Relaxed structures: amorphous Hf56Si15Zr15Al14 oxide

A learned potential made each cell by melting and quenching, and DFT then relaxed it at 0 K.

A cell of the glass, with its volume free (Al4Hf19O64Si5Zr5), relaxed in r2SCAN+rVV10:
97
Lattice="10.4854 0 0 0 10.4854 0 0 0 10.4854" pbc="T T T"
O 3.173 3.921 0.022
O 7.306 0.588 0.203
O 6.935 8.523 0.298
Hf 5.492 10.015 0.269
Hf 9.463 4.52 0.675
Hf 1.586 2.839 0.761
Zr 5.927 6.865 0.807
Hf 2.578 6.086 0.904
Hf 9.062 0.527 1.231
O 1.019 4.838 1.312
O 1.64 7.845 1.33
O 9.297 8.998 1.304
O 5.232 3.169 1.378
O 8.792 6.366 1.412
O 10.112 2.488 1.508
O 0.85 10.45 1.706
O 5.102 8.493 1.821
O 5.053 0.564 1.927
O 2.577 1.96 2.193
O 4.085 5.677 2.227
O 6.532 5.95 2.628
O 8.804 4.26 2.708
Zr 0.197 8.366 2.805
O 8.44 1.248 3.033
Hf 4.444 2.212 2.985
Al 8.274 5.893 3.129
Al 9.403 2.714 3.224
Si 5.203 5.312 3.358
Hf 5.316 9.678 3.453
O 3.13 9.846 3.602
Hf 1.614 0.716 3.678
O 10.301 9.984 3.841
O 5.351 3.786 3.879
O 9.216 7.292 3.856
O 7.254 9.458 3.97
O 5.535 1.147 4.344
O 0.204 2.157 4.315
O 1.547 7.575 4.317
O 2.873 2.144 4.598
O 4.891 6.097 4.737
Zr 8.535 0.13 4.899
O 7.898 5.72 4.921
O 0.058 4.629 4.954
O 2.646 4.743 5.062
O 4.799 8.783 5.183
O 7.892 2.699 5.27
Hf 2.731 8.889 5.443
Si 8.596 7.247 5.514
O 1.59 10.419 5.633
Hf 1.479 3.14 5.718
Si 4.042 5.215 5.817
Hf 1.162 6.172 5.817
O 9.222 8.801 5.822
Hf 5.913 2.3 5.978
Hf 8.867 4.255 6.065
O 7.128 0.156 6.477
O 4.867 4.007 6.494
O 7.22 7.524 6.491
O 9.66 6.457 6.553
O 3.351 6.398 6.717
O 4.689 1.029 6.857
Hf 5.773 9.14 6.884
O 10.112 2.989 6.99
O 1.462 7.893 6.994
O 9.563 0.492 7.24
O 1.322 4.805 7.273
O 2.15 2.142 7.422
O 3.662 9.218 7.362
O 7.461 4.826 7.64
Hf 10.349 9.073 7.558
Al 6.86 6.51 7.937
O 7.03 2.336 7.958
O 5.344 7.383 8.004
Zr 3.378 0.688 8.276
O 1.356 10.265 8.34
Hf 0.381 1.727 8.383
Hf 3.39 7.475 8.474
O 8.463 8.889 8.539
Zr 7.831 0.416 8.584
O 5.908 10.045 8.729
Si 7.053 3.719 8.838
Al 0.756 5.138 8.861
O 5.561 4.066 9.385
O 2.01 6.243 9.417
O 0.212 8.421 9.537
O 0.399 3.527 9.597
O 9.806 5.871 9.589
O 7.197 6.406 9.662
O 9.636 0.818 9.784
O 4.518 1.623 9.795
O 3.45 9.425 9.923
O 1.857 1.303 10.007
O 8.074 3.596 10.063
Hf 8.856 7.675 10.227
O 4.217 6.796 10.281
Si 4.633 3.152 10.384
Hf 1.504 9.677 10.45

A cell of the glass, with its volume free (Al6Hf19O67Si5Zr5), relaxed in r2SCAN+rVV10:
102
Lattice="10.7205 0 0 0 10.7205 0 0 0 10.7205" pbc="T T T"
O 1.737 1.181 0.02
Hf 5.16 6.047 0.044
Al 8.889 6.299 0.273
O 3.575 7.537 0.429
O 7.158 6.5 0.508
O 9.609 2.365 0.664
Al 6.254 2.728 1.101
Hf 1.707 6.605 1.125
O 1.102 8.558 1.17
O 5.506 1.141 1.252
O 5.853 4.399 1.34
Hf 9.794 8.982 1.283
O 7.81 10.126 1.289
O 3.334 10.119 1.49
O 3.594 2.925 1.621
O 8.732 4.681 1.635
O 9.881 6.874 1.671
Hf 4.904 8.849 1.662
O 0.818 4.789 1.752
Si 9.007 3.072 1.958
O 5.366 6.9 2.049
O 7.587 2.322 2.339
O 3.195 5.561 2.275
Hf 7.001 5.689 2.538
Zr 3.736 1.021 2.566
O 9.694 10.565 2.64
O 1.825 1.815 2.878
Hf 2.22 3.86 2.91
O 10.078 3.06 3.146
O 1.078 6.948 3.188
O 7.853 7.433 3.178
O 5.856 9.919 3.242
Hf 10.187 5.454 3.254
Hf 7.804 0.121 3.379
O 3.776 8.196 3.423
Al 4.222 6.387 3.455
Zr 0.179 1.038 3.734
O 1.134 10.007 3.936
O 8.2 4.979 4.131
O 5.711 5.672 4.217
Zr 1.923 8.303 4.254
O 3.793 0.369 4.386
O 0.907 4.606 4.433
O 3.399 3.697 4.496
Si 8.293 7.811 4.69
O 8.166 9.4 4.687
O 9.033 1.157 4.77
O 9.81 7.1 4.894
Al 5.122 10.084 4.913
O 3.149 6.374 5.032
Al 7.069 5.313 5.505
O 6.192 0.616 5.571
O 0.744 1.566 5.671
Hf 2.248 4.378 5.917
O 7.426 7.09 5.893
O 5.033 8.841 6.187
O 1.218 8.11 6.285
Zr 4.378 6.875 6.535
Al 10.587 6.928 6.484
Hf 9.649 1.126 6.717
O 5.788 5.503 6.838
O 2.396 10.425 6.769
Si 1.815 1.235 6.894
O 9.694 9.967 6.894
Si 6.316 1.263 7.029
O 2.637 2.62 6.986
O 8.055 4.768 6.991
O 0.591 5.375 6.969
O 7.847 1.762 7.248
O 5.784 2.792 7.262
O 3.293 5.268 7.391
Si 1.97 8.998 7.503
O 9.496 7.205 7.799
O 3.267 8.062 7.797
O 0.682 1.066 8.063
Hf 7.406 6.584 8.076
O 5.962 0.274 8.286
Hf 4.611 4.058 8.291
O 7.392 8.62 8.38
O 9.685 2.938 8.459
Hf 7.732 3.45 8.522
Hf 5.055 9.142 8.571
O 0.944 9.014 8.741
Hf 9.385 9.161 8.711
Hf 0.01 4.894 8.846
O 5.406 7.104 8.826
O 6.275 4.803 9.222
O 3.424 10.05 9.245
O 8.684 0.355 9.306
O 4.128 2.373 9.26
O 8.806 5.267 9.495
O 1.05 3.418 9.692
Hf 10.558 1.563 9.904
O 3.697 4.803 10.081
O 0.765 6.157 10.113
O 7.026 2.376 10.234
Hf 6.954 0.291 10.424
O 9.132 8.001 10.369
Hf 2.823 2.937 10.501
O 5.67 9.384 10.54
Zr 1.973 9.876 10.551
O 10.545 10.262 10.584

A cell of the glass, with its volume free (Al4Hf19O64Si5Zr5), relaxed in r2SCAN+rVV10:
97
Lattice="10.6307 0 0 0 10.6307 0 0 0 10.6307" pbc="T T T"
O 3.982 0.978 0.125
O 3.75 4.562 0.364
Hf 1.265 7.257 0.443
O 0.664 9.5 0.488
O 3.082 8.447 0.593
O 0.188 5.304 0.786
O 5.755 8.565 0.779
O 10.334 2.507 1.095
Hf 6.915 10.052 1.228
Si 7.062 6.067 1.328
O 8.885 9.521 1.256
Hf 10.306 0.539 1.424
O 1.957 0.715 1.568
O 8.351 7.005 1.59
Al 4.424 7.774 1.613
O 8.069 1.206 1.847
O 7.811 4.666 1.849
O 2.883 6.532 1.925
Hf 3.707 1.622 2.147
O 5.299 3.126 2.087
O 5.608 6.276 2.097
Hf 4.075 4.826 2.198
O 5.43 0.342 2.321
O 0.423 7.524 2.44
Hf 9.768 5.426 2.512
Zr 7.278 2.806 2.591
O 2.753 3.377 2.799
Zr 9.045 8.545 3.008
O 7.103 9.145 3.187
O 4.161 8.393 3.314
O 10.172 10.604 3.33
O 9.29 3.608 3.499
Hf 2.145 7.418 3.715
O 0.728 5.405 3.917
O 8.934 6.602 3.899
O 3.905 0.961 4.062
Zr 5.346 9.881 4.065
Al 2.105 4.138 4.288
O 3.281 5.639 4.274
O 1.835 9.311 4.3
O 6.647 2.607 4.435
O 0.951 2.961 4.905
Si 10.004 3.229 4.905
O 9.801 8.803 5.071
Hf 0.5 10.396 5.095
O 3.576 3.481 5.447
Hf 10.097 6.647 5.514
O 7.096 10.478 5.462
O 9.333 1.902 5.552
O 5.808 6.259 5.739
O 1.395 7.164 5.672
O 9.72 4.557 5.935
O 4.317 9.927 5.949
Hf 3.726 1.536 5.962
Zr 7.286 1.828 6.097
O 8.084 7.564 6.077
Hf 4.095 5.336 6.192
O 1.844 0.88 6.271
Hf 8.408 9.498 6.696
Si 6.722 7.051 6.771
O 5.453 1.534 7.004
O 3.636 7.572 7.131
O 10.316 10.125 7.135
O 7.509 3.573 7.259
O 2.401 5.088 7.287
O 6.048 8.485 7.27
Si 4.463 8.986 7.279
Al 9.158 4.073 7.53
O 10.295 6.774 7.53
Hf 1.743 6.983 7.781
O 7.984 0.754 7.853
Hf 1.271 1.875 7.97
O 3.266 2.291 8.024
O 4.932 4.942 7.999
O 7.338 6.261 8.034
O 10.185 2.842 8.154
O 8.565 8.647 8.534
O 4.104 9.939 8.569
Al 8.972 6.847 8.819
Zr 5.012 1.239 9.044
Hf 6.713 4.419 9.01
O 1.63 8.596 8.976
Hf 3.271 4.289 9.145
O 9.104 5.021 9.051
O 1.239 0.448 9.205
Hf 10.369 9.43 9.213
Si 8.119 1.229 9.417
O 5.324 3.087 9.571
O 1.544 3.276 9.574
O 2.132 6.076 9.581
O 8.099 2.81 9.811
O 6.742 0.531 10.042
O 9.439 0.514 10.007
O 10.148 7.478 10.021
Hf 10.341 3.705 10.233
O 6.703 5.77 10.439
Hf 2.544 10.173 10.468

A cell of the glass, with its volume free (Al4Hf19O64Si5Zr5), relaxed in r2SCAN+rVV10:
97
Lattice="10.5669 0 0 0 10.5669 0 0 0 10.5669" pbc="T T T"
O 0.693 2.335 0.034
Si 1.423 6.705 0.116
O 3.113 1.134 0.294
O 5.672 1.699 0.282
O 8.723 2.269 0.445
O 8.456 7.497 0.384
O 1.353 8.167 0.711
Hf 10.183 0.685 0.77
Hf 7.591 9.383 0.862
Hf 1.814 3.675 1.035
O 8.553 5.132 1.047
O 3.908 3.821 1.257
O 1.807 5.646 1.271
O 4.499 9.83 1.424
O 4.53 6.914 1.57
O 9.461 9.503 1.729
O 1.21 10.466 1.754
O 7.122 0.559 1.902
Si 6.039 1.76 1.922
O 6.639 3.317 1.903
Hf 5.336 5.073 1.934
Hf 8.797 3.348 2.222
O 0.151 4.081 2.237
O 6.793 8.245 2.219
Al 0.519 8.798 2.189
Hf 3.044 0.478 2.327
O 10 1.705 2.602
O 2.195 2.533 2.626
Hf 8.328 6.954 2.604
O 10.393 7.103 2.559
O 4.744 1.672 2.903
O 6.622 5.968 3.187
Zr 4.936 8.476 3.152
Hf 0.484 5.547 3.608
O 3.21 9.419 3.591
O 8.897 5.132 3.689
Al 0.723 2.054 3.803
O 5.042 4.285 3.882
O 2.34 6.23 3.955
O 0.738 9.056 4.02
O 7.871 2.9 4.119
O 2.073 0.99 4.296
O 8.373 7.934 4.292
O 6.085 9.611 4.309
Zr 3.455 3.11 4.353
O 1.244 3.694 4.693
Hf 7.094 4.707 4.721
O 4.567 7.239 4.967
Al 2.002 9.967 5.058
O 10.279 1.856 5.285
Si 3.261 6.3 5.256
Hf 9.9 8.489 5.326
O 10.434 6.481 5.42
Si 6.878 9.921 5.666
O 3.996 2.046 5.816
O 3.405 4.775 5.847
O 8.538 10.105 5.84
Hf 8.435 2.037 5.881
O 6.603 0.971 5.958
O 3.299 9.774 6.239
Al 0.472 3.306 6.319
O 6.578 3.543 6.411
O 7.556 5.852 6.41
O 0.594 9.916 6.417
O 9.31 3.86 6.515
O 2.744 6.954 6.7
O 6.272 8.968 6.808
Zr 4.362 8.418 7.009
Zr 5.33 2.019 7.19
Zr 9.608 5.899 7.179
O 1.401 2.322 7.39
O 0.876 4.885 7.375
O 9.585 8.032 7.451
O 8.87 1.381 7.839
Hf 2.778 5.177 7.892
Hf 9.883 10.065 7.912
O 4.532 4.064 8.014
Hf 6.455 5.069 7.992
O 5.108 6.61 8.17
O 6.154 0.52 8.638
O 3.943 1.579 8.682
O 6.573 3.198 8.928
O 8.271 5.625 8.946
O 3.845 8.923 9.001
Hf 1.891 1.647 9.108
O 0.615 0.065 9.322
Hf 7.668 1.583 9.449
O 2.648 6.521 9.549
O 2.581 3.748 9.582
O 0.001 6.167 9.949
O 8.68 10.384 9.919
Hf 4.604 3.305 9.975
Hf 4.65 10.503 9.999
Hf 4.684 7.287 10.098
O 6.041 8.784 10.209
O 5.527 5.244 10.329
Si 8.964 6.083 10.371

A cell of the glass, with its volume free (Al6Hf19O67Si5Zr5), relaxed in r2SCAN+rVV10:
102
Lattice="10.7861 0 0 0 10.7861 0 0 0 10.7861" pbc="T T T"
Zr 2.721 10.317 0.024
O 6.854 1.925 0.105
O 5.774 4.78 0.168
Si 6.518 0.353 0.418
O 9.438 1.354 0.367
O 0.768 9.674 0.447
O 8.346 3.857 0.496
Si 7.289 5.091 0.647
O 4.965 0.405 0.879
Si 4.303 4.765 0.901
Hf 9.667 10.211 1.03
O 6.596 8.095 1.346
O 3.544 9.048 1.295
O 7.598 0.124 1.605
O 0.981 4.243 1.56
O 4.132 6.156 1.703
O 2.537 0.933 1.789
O 4.122 3.42 1.75
Hf 8.276 2.21 1.858
O 7.366 5.649 2.14
Hf 4.729 7.929 2.29
Hf 4.501 1.638 2.493
O 10.766 0.208 2.598
O 8.996 9.114 2.59
O 6.462 2.398 2.812
Al 10.665 4.717 2.785
O 9.952 6.355 2.894
Hf 8.033 7.402 2.889
Si 1.442 0.726 2.976
O 9.522 3.404 2.993
O 8.707 1.156 3.707
O 5.501 0.251 3.837
O 1.286 2.007 3.959
O 1.801 7.029 4.029
O 6.276 7.716 3.956
O 3.923 8.631 4.094
O 2.255 10.57 4.072
Al 10.759 7.234 4.212
O 0.37 8.935 4.174
O 3.748 2.227 4.364
O 0.719 4.58 4.399
O 4.04 5.406 4.428
Hf 9.502 10.033 4.489
Hf 6.935 1.574 4.616
Al 2.301 5.463 4.557
Al 2.15 8.784 4.558
Hf 10.201 2.457 4.778
O 8.849 7.871 4.762
O 6.135 4.302 4.917
Al 2.623 1.076 5.266
Hf 5.627 6.323 5.339
Hf 5.348 9.617 5.329
O 10.45 0.664 5.526
O 8.291 2.86 5.618
O 7.483 10.46 5.559
Hf 4.35 3.627 5.679
O 10.762 6.603 5.857
O 3.98 0.134 6.075
O 5.829 2.234 6.214
O 2.544 4.714 6.217
O 7.529 6.043 6.214
O 4.927 7.854 6.401
O 1.875 8.952 6.357
O 9.81 9.339 6.575
O 10.609 3.132 6.665
Hf 7.201 4.092 6.735
O 2.03 1.657 6.773
Hf 0.548 4.914 6.838
Hf 9.071 7.293 6.805
O 5.24 5.058 7.099
Si 0.565 9.24 7.266
O 5.778 9.965 7.391
Zr 7.802 10.398 7.701
Hf 4.787 1.065 7.78
O 4.04 2.955 7.798
O 9.634 5.611 7.842
O 3.125 6.74 8.024
Zr 0.604 1.632 8.117
O 0.115 7.907 8.162
O 7.942 8.364 8.173
O 9.29 0.936 8.32
O 6.781 1.348 8.346
Zr 4.029 8.48 8.285
O 0.832 10.421 8.315
Hf 3.536 4.899 8.367
O 1.555 4.456 8.507
O 7.807 4.007 8.65
O 3.846 10.62 9.096
Hf 8.323 2.264 9.519
O 10.165 3.398 9.483
Al 9.305 5.04 9.492
O 5.391 7.779 9.484
O 2.41 8.528 9.723
O 1.592 1.928 9.897
O 7.018 10.144 9.998
Zr 0.483 7.858 10.111
Hf 7.223 8.08 10.132
O 10.781 5.883 10.306
O 7.964 6.114 10.301
O 3.237 4.671 10.42
Hf 1.173 3.838 10.465
O 9.311 8.572 10.622

A cell of the glass, with its volume free (Al4Hf19O66Si5Zr6), relaxed in r2SCAN+rVV10:
100
Lattice="10.817 0 0 0 10.817 0 0 0 10.817" pbc="T T T"
O 8.888 8.609 0.239
Zr 9.711 3.321 0.269
Hf 7.025 1.375 0.444
O 4.859 1.658 0.512
O 7.662 3.392 0.506
O 9.137 1.314 0.586
O 0.388 6.805 0.596
O 5.588 6.387 0.717
O 2.559 8.392 0.663
Hf 2.227 10.469 0.779
Hf 6.803 8.612 0.905
Hf 7.396 5.336 1.18
O 9.406 5.29 1.184
O 2.603 5.814 1.162
O 2.415 1.727 1.391
Zr 9.732 10.177 1.542
O 0.342 3.562 1.682
Hf 4.402 5.001 1.692
O 7.581 10.346 1.776
O 7.669 7.147 2.109
Al 2.793 7.416 2.088
O 5.368 8.73 2.211
O 0.662 0.149 2.309
Hf 0.442 5.565 2.27
O 6.375 1.628 2.444
O 3.457 10.355 2.373
Hf 4.171 1.369 2.528
O 4.12 3.389 2.713
O 6.281 4.669 2.7
Hf 1.073 2.016 2.836
O 9.775 8.744 2.969
O 4.058 6.617 3.162
Al 7.345 0.419 3.321
O 1.605 7.003 3.312
O 9.148 0.624 3.403
Hf 8.752 7.353 3.788
O 1.469 4.463 3.9
O 9.933 5.705 3.854
Zr 5.235 8.349 4.123
O 2.445 1.762 4.19
O 10.213 2.833 4.317
Zr 6.003 3.41 4.296
O 6.577 10.058 4.346
O 4.899 1.481 4.506
Si 9.19 1.629 4.688
O 6.723 7.169 4.674
O 7.556 1.815 4.778
Hf 2.827 5.857 4.781
O 4.241 4.299 5.095
O 7.159 4.559 5.387
Hf 0.138 4.473 5.46
O 4.497 9.577 5.589
Hf 3.479 2.428 5.792
O 3.918 7.17 5.772
O 8.869 7.482 5.775
O 9.781 1.018 6.043
O 1.013 6.254 5.995
Zr 5.847 0.235 6.061
Hf 7.306 6.222 6.434
O 2.032 3.675 6.46
O 5.589 2.398 6.593
O 10.494 9.419 6.638
O 7.799 10.237 6.741
O 9.253 5.418 6.96
Hf 10.448 7.521 7.047
Si 9.408 10.568 6.953
O 3.454 0.864 7.059
O 10.636 3.452 7.26
Hf 4.246 8.415 7.337
O 6.174 7.489 7.59
O 2.537 9.3 7.779
O 5.515 10.014 7.829
O 8.2 3.043 7.941
Al 6.484 3.221 7.857
Si 9.352 4.122 7.985
O 6.242 4.972 7.952
Si 2.612 0.048 8.227
O 1.178 0.833 8.203
O 8.824 7.838 8.392
Zr 1.565 3.204 8.516
O 9.333 0.003 8.564
Hf 7.289 9.331 8.628
O 3.768 6.986 8.939
O 0.436 7.233 8.9
O 3.397 2.628 9.081
O 6.065 2.349 9.348
Al 10.718 0.619 9.442
Hf 5.655 6.287 9.425
O 9.715 4.708 9.454
O 1.765 4.876 9.455
O 3.046 -0.001 9.804
O 0.11 2.357 9.787
O 6.073 8.252 9.892
Si 4.64 2.688 10.08
O 7.636 6.132 10.132
Hf 2.017 6.744 10.066
Hf 9.556 6.924 10.167
O 7.009 10.521 10.189
O 4.759 4.257 10.6
O 0.324 10.311 10.715
